Relaxed structures: Fe5CoRh2

Biaxial strain was applied to Fe5CoRh2 in the (001) plane. Positive strain is tensile. The atoms and the rest of the lattice relaxed, so that the only stress is the imposed one.

Fe5CoRh2 (I4/mmm), spin-polarized, relaxed in HSE06 (our DFT code):
{"group": "I4/mmm", "cell": {"a": 5.917, "c": 5.877}, "sites": [["Co", "2b", 0, 0, 0.5], ["Fe", "2a", 0, 0, 0], ["Fe", "8f", 0.25, 0.25, 0.25], ["Rh", "4c", 0, 0.5, 0]]}

Fe5CoRh2 (I4/mmm), spin-polarized, relaxed in HISS (our DFT code):
{"group": "I4/mmm", "cell": {"a": 5.973, "c": 5.845}, "sites": [["Co", "2b", 0, 0, 0.5], ["Fe", "2a", 0, 0, 0], ["Fe", "8f", 0.25, 0.25, 0.25], ["Rh", "4c", 0, 0.5, 0]]}

Fe5CoRh2 (I4/mmm), -0.75% biaxial strain in the (001) plane, spin-polarized, relaxed in PBEsol (VASP):
{"group": "I4/mmm", "cell": {"a": 5.739, "c": 5.859}, "sites": [["Co", "2b", 0, 0, 0.5], ["Fe", "2a", 0, 0, 0], ["Fe", "8f", 0.25, 0.25, 0.25], ["Rh", "4c", 0, 0.5, 0]]}

Fe5CoRh2 (I4/mmm), -0.75% biaxial strain in the (001) plane, spin-polarized, relaxed in LDA (our DFT code):
{"group": "I4/mmm", "cell": {"a": 5.669, "c": 5.797}, "sites": [["Co", "2b", 0, 0, 0.5], ["Fe", "2a", 0, 0, 0], ["Fe", "8f", 0.25, 0.25, 0.25], ["Rh", "4c", 0, 0.5, 0]]}

Fe5CoRh2 (I4/mmm), -0.75% biaxial strain in the (001) plane, spin-polarized, relaxed in r2SCAN (our DFT code):
{"group": "I4/mmm", "cell": {"a": 5.813, "c": 5.901}, "sites": [["Co", "2b", 0, 0, 0.5], ["Fe", "2a", 0, 0, 0], ["Fe", "8f", 0.25, 0.25, 0.25], ["Rh", "4c", 0, 0.5, 0]]}

Fe5CoRh2 (I4/mmm), -0.75% biaxial strain in the (001) plane, spin-polarized, relaxed in HSE06 (our DFT code):
{"group": "I4/mmm", "cell": {"a": 5.872, "c": 5.912}, "sites": [["Co", "2b", 0, 0, 0.5], ["Fe", "2a", 0, 0, 0], ["Fe", "8f", 0.25, 0.25, 0.25], ["Rh", "4c", 0, 0.5, 0]]}

Fe5CoRh2 (I4/mmm), -0.75% biaxial strain in the (001) plane, spin-polarized, relaxed in HISS (our DFT code):
{"group": "I4/mmm", "cell": {"a": 5.93, "c": 5.871}, "sites": [["Co", "2b", 0, 0, 0.5], ["Fe", "2a", 0, 0, 0], ["Fe", "8f", 0.25, 0.25, 0.25], ["Rh", "4c", 0, 0.5, 0]]}

Fe5CoRh2 (I4/mmm), -1.5% biaxial strain in the (001) plane, spin-polarized, relaxed in PBEsol (VASP):
{"group": "I4/mmm", "cell": {"a": 5.696, "c": 5.912}, "sites": [["Co", "2b", 0, 0, 0.5], ["Fe", "2a", 0, 0, 0], ["Fe", "8f", 0.25, 0.25, 0.25], ["Rh", "4c", 0, 0.5, 0]]}

Fe5CoRh2 (I4/mmm), -1.5% biaxial strain in the (001) plane, spin-polarized, relaxed in LDA (our DFT code):
{"group": "I4/mmm", "cell": {"a": 5.626, "c": 5.854}, "sites": [["Co", "2b", 0, 0, 0.5], ["Fe", "2a", 0, 0, 0], ["Fe", "8f", 0.25, 0.25, 0.25], ["Rh", "4c", 0, 0.5, 0]]}

Fe5CoRh2 (I4/mmm), -1.5% biaxial strain in the (001) plane, spin-polarized, relaxed in r2SCAN (our DFT code):
{"group": "I4/mmm", "cell": {"a": 5.769, "c": 5.951}, "sites": [["Co", "2b", 0, 0, 0.5], ["Fe", "2a", 0, 0, 0], ["Fe", "8f", 0.25, 0.25, 0.25], ["Rh", "4c", 0, 0.5, 0]]}

Fe5CoRh2 (I4/mmm), -1.5% biaxial strain in the (001) plane, spin-polarized, relaxed in HSE06 (our DFT code):
{"group": "I4/mmm", "cell": {"a": 5.828, "c": 5.95}, "sites": [["Co", "2b", 0, 0, 0.5], ["Fe", "2a", 0, 0, 0], ["Fe", "8f", 0.25, 0.25, 0.25], ["Rh", "4c", 0, 0.5, 0]]}

Fe5CoRh2 (I4/mmm), -1.5% biaxial strain in the (001) plane, spin-polarized, relaxed in HISS (our DFT code):
{"group": "I4/mmm", "cell": {"a": 5.885, "c": 5.901}, "sites": [["Co", "2b", 0, 0, 0.5], ["Fe", "2a", 0, 0, 0], ["Fe", "8f", 0.25, 0.25, 0.25], ["Rh", "4c", 0, 0.5, 0]]}

Fe5CoRh2 (I4/mmm), -2.25% biaxial strain in the (001) plane, spin-polarized, relaxed in PBEsol (VASP):
{"group": "I4/mmm", "cell": {"a": 5.652, "c": 5.97}, "sites": [["Co", "2b", 0, 0, 0.5], ["Fe", "2a", 0, 0, 0], ["Fe", "8f", 0.25, 0.25, 0.25], ["Rh", "4c", 0, 0.5, 0]]}

Fe5CoRh2 (I4/mmm), -2.25% biaxial strain in the (001) plane, spin-polarized, relaxed in LDA (our DFT code):
{"group": "I4/mmm", "cell": {"a": 5.584, "c": 5.918}, "sites": [["Co", "2b", 0, 0, 0.5], ["Fe", "2a", 0, 0, 0], ["Fe", "8f", 0.25, 0.25, 0.25], ["Rh", "4c", 0, 0.5, 0]]}

Fe5CoRh2 (I4/mmm), -2.25% biaxial strain in the (001) plane, spin-polarized, relaxed in r2SCAN (our DFT code):
{"group": "I4/mmm", "cell": {"a": 5.725, "c": 6.005}, "sites": [["Co", "2b", 0, 0, 0.5], ["Fe", "2a", 0, 0, 0], ["Fe", "8f", 0.25, 0.25, 0.25], ["Rh", "4c", 0, 0.5, 0]]}

Fe5CoRh2 (I4/mmm), -2.25% biaxial strain in the (001) plane, spin-polarized, relaxed in HSE06 (our DFT code):
{"group": "I4/mmm", "cell": {"a": 5.783, "c": 6.003}, "sites": [["Co", "2b", 0, 0, 0.5], ["Fe", "2a", 0, 0, 0], ["Fe", "8f", 0.25, 0.25, 0.25], ["Rh", "4c", 0, 0.5, 0]]}

Fe5CoRh2 (I4/mmm), -2.25% biaxial strain in the (001) plane, spin-polarized, relaxed in HISS (our DFT code):
{"group": "I4/mmm", "cell": {"a": 5.84, "c": 5.935}, "sites": [["Co", "2b", 0, 0, 0.5], ["Fe", "2a", 0, 0, 0], ["Fe", "8f", 0.25, 0.25, 0.25], ["Rh", "4c", 0, 0.5, 0]]}

Fe5CoRh2 (I4/mmm), -2.25% biaxial strain in the (001) plane, other dimensions held, spin-polarized, relaxed in PBEsol (VASP):
{"group": "I4/mmm", "cell": {"a": 5.652, "c": 5.809}, "sites": [["Co", "2b", 0, 0, 0.5], ["Fe", "2a", 0, 0, 0], ["Fe", "8f", 0.25, 0.25, 0.25], ["Rh", "4c", 0, 0.5, 0]]}

Fe5CoRh2 (I4/mmm), -2.25% biaxial strain in the (001) plane, other dimensions held, spin-polarized, relaxed in LDA (our DFT code):
{"group": "I4/mmm", "cell": {"a": 5.584, "c": 5.744}, "sites": [["Co", "2b", 0, 0, 0.5], ["Fe", "2a", 0, 0, 0], ["Fe", "8f", 0.25, 0.25, 0.25], ["Rh", "4c", 0, 0.5, 0]]}

Fe5CoRh2 (I4/mmm), -2.25% biaxial strain in the (001) plane, other dimensions held, spin-polarized, relaxed in r2SCAN (our DFT code):
{"group": "I4/mmm", "cell": {"a": 5.725, "c": 5.856}, "sites": [["Co", "2b", 0, 0, 0.5], ["Fe", "2a", 0, 0, 0], ["Fe", "8f", 0.25, 0.25, 0.25], ["Rh", "4c", 0, 0.5, 0]]}

Fe5CoRh2 (I4/mmm), -2.25% biaxial strain in the (001) plane, other dimensions held, spin-polarized, relaxed in HSE06 (our DFT code):
{"group": "I4/mmm", "cell": {"a": 5.783, "c": 5.877}, "sites": [["Co", "2b", 0, 0, 0.5], ["Fe", "2a", 0, 0, 0], ["Fe", "8f", 0.25, 0.25, 0.25], ["Rh", "4c", 0, 0.5, 0]]}

Fe5CoRh2 (I4/mmm), -2.25% biaxial strain in the (001) plane, other dimensions held, spin-polarized, relaxed in HISS (our DFT code):
{"group": "I4/mmm", "cell": {"a": 5.84, "c": 5.845}, "sites": [["Co", "2b", 0, 0, 0.5], ["Fe", "2a", 0, 0, 0], ["Fe", "8f", 0.25, 0.25, 0.25], ["Rh", "4c", 0, 0.5, 0]]}
